Computed properties of LiGaF4 (P-43m)

LiGaF4 was derived from LiBF4 (P-43m; itself a randomly generated crystal) by replacing B by Ga.

Structure relaxed by PBEsol in the program VASP. Also run on that structure: the hybrid HSE06@PBE (GPAW). Relaxed separately: the machine-learned potential PET-MAD-S 1.6 and rSCAN (VASP).

Computing times, on virtual CPUs of a shared server
Method | k-points | One run
PBEsol (VASP) | 6×6×6 | not given
rSCAN (VASP) | 6×6×6 | not given
HSE06@PBE (GPAW) | 4×4×4 | 36 s on 2 CPUs
PET-MAD-S 1.6 | n/a | under 1 s on 1 CPU
One run is the wall time to compute the 6-atom cell from scratch, at fixed geometry with those k-points, plus any analysis of its bands, orbitals and charges, which differs between methods.

Band gap (eV): PBEsol gives 5.57, HSE06@PBE gives 7.96, rSCAN gives 6.45
Formation energy (eV/atom): PBEsol gives −2.657, PET-MAD-S 1.6 gives −2.908, rSCAN gives −2.908
Volume per atom (Å³): PBEsol gives 12.57, PET-MAD-S 1.6 gives 12.31, rSCAN gives 12.20
Mean static permittivity: PBEsol gives 8.4
Bulk modulus (GPa): PBEsol gives 46, PET-MAD-S 1.6 gives 49
Harmonic-mean electron mass (m_e): PBEsol gives 0.716, rSCAN gives 0.722
Long-wavelength refractive index: PBEsol gives 1.43
Shear modulus (GPa): PBEsol gives 12, PET-MAD-S 1.6 gives 22

In PBEsol the gap is direct; the valence edge is mainly F p. G0W0@PBE in the program ABINIT has no result, as it failed a test of convergence.

At 0 K, PBEsol finds no imaginary vibration at the zone centre.

The crystal is cubic (P-43m). Its primitive cell in JSON:
{"lattice_angstrom": [[4.2254, 0.0, 0.0], [0.0, 4.2254, 0.0], [0.0, 0.0, 4.2254]], "species": ["Li", "Ga", "F", "F", "F", "F"], "fractional": [[0.5, 0.5, 0.5], [0.0, 0.0, 0.0], [0.7559, 0.7559, 0.2441], [0.2441, 0.2441, 0.2441], [0.2441, 0.7559, 0.7559], [0.7559, 0.2441, 0.7559]]}

Li has 4 F at 1.87 Å; Ga has 4 F at 1.79 Å.